Relaxed structures: Fm-3m KCl(110) on Pm-3m LaAlO3(110)

3 cells of KCl(110) on 4 of LaAlO3(110), with [1-1-2] along [001]; the film is strained by −1.2% and −1.2% in the plane and +1.0% along its normal. The learned potential PET-MAD placed the film on the substrate, for up to three pairs of terminations. DFT then relaxed up to 6 Å on each side of the interface, with the rest of the substrate held and the rest of the film rigid, and the same atoms of each slab alone.

The interface (28 Al, 27 Cl, 27 K, 28 La and 84 O atoms), relaxed in r2SCAN+rVV10:
194
Lattice="7.5497 0 0 0 10.6769 0 0 0 51.2" pbc="T T F"
O 1.888 4.324 6.634
O 5.663 4.324 6.634
O 1.888 9.662 6.634
O 5.663 9.662 6.634
O 0.001 2.528 7.535
O 3.776 2.528 7.535
O 0.001 7.867 7.535
O 3.776 7.867 7.535
La 0.001 5.275 7.599
La 3.776 5.275 7.599
La 0.001 10.613 7.599
La 3.776 10.613 7.599
Al 1.889 2.824 7.708
Al 5.664 2.824 7.708
Al 1.889 8.163 7.708
Al 5.664 8.163 7.708
O 1.889 1.278 8.843
O 5.664 1.278 8.843
O 1.889 6.617 8.843
O 5.664 6.617 8.843
O 1.887 3.895 9.16
O 5.662 3.895 9.16
O 1.887 9.234 9.16
O 5.662 9.234 9.16
O 0 0.019 10.319
Al 1.888 0.003 10.318
O 3.775 0.019 10.319
Al 5.663 0.003 10.318
La 3.773 2.647 10.344
La 7.548 2.647 10.344
Al 1.888 5.342 10.318
Al 5.663 5.342 10.318
O 0 5.357 10.319
O 3.775 5.357 10.319
La 3.773 7.986 10.344
La 7.548 7.986 10.344
O 1.888 1.38 11.612
O 5.663 1.38 11.612
O 1.888 6.718 11.612
O 5.663 6.718 11.612
O 1.89 4.064 11.726
O 5.664 4.064 11.726
O 1.89 9.403 11.726
O 5.664 9.403 11.726
La 0 0 12.994
La 3.775 0 12.994
O 0 2.669 12.994
Al 1.887 2.669 12.994
O 3.775 2.669 12.994
Al 5.662 2.669 12.994
La 0 5.338 12.994
La 3.775 5.338 12.994
O 0 8.008 12.994
Al 1.887 8.008 12.994
O 3.775 8.008 12.994
Al 5.662 8.008 12.994
O 1.887 1.335 14.329
O 5.662 1.335 14.329
O 1.887 4.004 14.329
O 5.662 4.004 14.329
O 1.887 6.673 14.329
O 5.662 6.673 14.329
O 1.887 9.342 14.329
O 5.662 9.342 14.329
O 0 0 15.663
Al 1.887 0 15.663
O 3.775 0 15.663
Al 5.662 0 15.663
La 0 2.669 15.663
La 3.775 2.669 15.663
O 0 5.338 15.663
Al 1.887 5.338 15.663
O 3.775 5.338 15.663
Al 5.662 5.338 15.663
La 0 8.008 15.663
La 3.775 8.008 15.663
O 1.887 1.335 16.998
O 5.662 1.335 16.998
O 1.887 4.004 16.998
O 5.662 4.004 16.998
O 1.887 6.673 16.998
O 5.662 6.673 16.998
O 1.887 9.342 16.998
O 5.662 9.342 16.998
La 0 0 18.333
La 3.775 0 18.333
O 0 2.669 18.333
Al 1.887 2.669 18.333
O 3.775 2.669 18.333
Al 5.662 2.669 18.333
La 0 5.338 18.333
La 3.775 5.338 18.333
O 0 8.008 18.333
Al 1.887 8.008 18.333
O 3.775 8.008 18.333
Al 5.662 8.008 18.333
O 1.88 4.08 19.594
O 5.667 4.057 19.621
O 1.876 9.409 19.602
O 5.673 9.406 19.601
O 1.861 1.397 19.742
O 5.687 1.389 19.735
O 1.863 6.731 19.732
O 5.689 6.72 19.727
O 3.775 0.029 20.941
Al 1.906 0.006 21.033
Al 5.64 0.002 21.016
La 3.796 2.599 21.007
La 7.541 2.676 21.011
Al 1.885 5.335 21.005
Al 5.668 5.329 21.022
O 3.778 5.408 20.979
La 0.009 7.972 20.988
La 3.761 8.021 20.973
O 7.545 0.022 21.057
O 0 5.318 21.057
O 1.994 3.894 22.161
O 5.564 3.886 22.22
O 1.902 9.217 22.16
O 5.634 9.237 22.164
O 1.924 1.247 22.528
O 5.622 1.251 22.535
O 1.898 6.592 22.508
O 5.643 6.598 22.494
Al 5.668 8.12 23.548
O 0.022 2.649 23.641
Al 1.925 2.804 23.583
La 3.766 5.317 23.581
Al 1.869 8.181 23.624
La 7.5 10.643 23.624
Al 5.653 2.819 23.723
O 0.006 7.875 23.67
O 3.75 7.89 23.806
O 3.772 2.5 23.881
La 0.051 5.287 23.908
La 3.84 10.609 24.076
O 1.952 4.192 24.745
O 5.738 9.449 24.743
O 1.783 9.692 24.705
O 5.619 4.403 24.757
Cl 5.934 1.562 26.009
Cl 0.94 6.433 26.621
K 3.746 3.788 26.674
K 5.977 8.072 26.93
K 1.042 0.384 27.023
Cl 3.615 9.805 27.206
K 7.457 4.398 28.755
Cl 4.797 5.899 28.886
Cl 2.265 2.451 29.005
K 2.329 7.787 29.007
K 4.901 0.778 29.177
Cl 7.324 9.573 29.239
Cl 6.172 2.601 31.188
K 3.572 4.26 31.231
Cl 1.055 6.01 31.206
K 1.085 0.711 31.308
K 6.053 7.732 31.257
Cl 3.593 9.59 31.289
K 4.844 0.699 33.478
Cl 2.328 2.479 33.478
K 7.361 4.258 33.478
Cl 4.844 6.038 33.478
K 2.328 7.817 33.478
Cl 7.361 9.597 33.478
K 1.069 0.699 35.708
Cl 6.102 2.479 35.708
K 3.586 4.258 35.708
Cl 1.069 6.038 35.708
K 6.102 7.817 35.708
Cl 3.586 9.597 35.708
K 4.844 0.699 37.937
Cl 2.328 2.479 37.937
K 7.361 4.258 37.937
Cl 4.844 6.038 37.937
K 2.328 7.817 37.937
Cl 7.361 9.597 37.937
K 1.069 0.699 40.166
Cl 6.102 2.479 40.166
K 3.586 4.258 40.166
Cl 1.069 6.038 40.166
K 6.102 7.817 40.166
Cl 3.586 9.597 40.166
K 4.849 0.701 42.425
Cl 2.33 2.477 42.416
K 7.366 4.26 42.425
Cl 4.846 6.036 42.416
K 2.333 7.819 42.425
Cl 7.363 9.595 42.416
K 1.069 0.694 44.532
K 3.586 4.253 44.532
K 6.103 7.812 44.532
Cl 6.109 2.48 44.585
Cl 1.076 6.039 44.585
Cl 3.593 9.598 44.585

The strained slab of Fm-3m KCl(110) alone (27 Cl and 27 K atoms), relaxed in r2SCAN+rVV10:
54
Lattice="7.5497 0 0 0 10.6769 0 0 0 32" pbc="T T F"
Cl 6.114 2.487 7.13
Cl 1.075 6.042 7.125
Cl 3.588 9.595 7.12
K 1.065 0.697 7.195
K 3.59 4.262 7.191
K 6.104 7.821 7.189
K 4.848 0.708 9.284
Cl 2.329 2.482 9.318
K 7.367 4.269 9.284
Cl 4.848 6.043 9.319
K 2.33 7.821 9.28
Cl 7.36 9.598 9.319
Cl 6.103 2.488 11.546
Cl 1.07 6.044 11.548
Cl 3.584 9.605 11.544
K 1.068 0.706 11.565
K 3.587 4.262 11.564
K 6.099 7.82 11.567
K 4.841 0.707 13.773
Cl 2.324 2.486 13.773
K 7.357 4.266 13.773
Cl 4.841 6.045 13.773
K 2.324 7.825 13.773
Cl 7.357 9.604 13.773
K 1.066 0.707 16.003
Cl 6.099 2.486 16.003
K 3.582 4.266 16.003
Cl 1.066 6.045 16.003
K 6.099 7.825 16.003
Cl 3.582 9.604 16.003
K 4.841 0.707 18.232
Cl 2.324 2.486 18.232
K 7.357 4.266 18.232
Cl 4.841 6.045 18.232
K 2.324 7.825 18.232
Cl 7.357 9.604 18.232
K 1.066 0.707 20.461
Cl 6.099 2.486 20.461
K 3.582 4.266 20.461
Cl 1.066 6.045 20.461
K 6.099 7.825 20.461
Cl 3.582 9.604 20.461
K 4.846 0.709 22.72
Cl 2.327 2.484 22.711
K 7.362 4.268 22.72
Cl 4.843 6.043 22.711
K 2.329 7.827 22.72
Cl 7.36 9.602 22.711
K 1.066 0.702 24.827
K 3.583 4.261 24.827
K 6.099 7.82 24.827
Cl 6.106 2.488 24.88
Cl 1.073 6.047 24.88
Cl 3.59 9.606 24.88
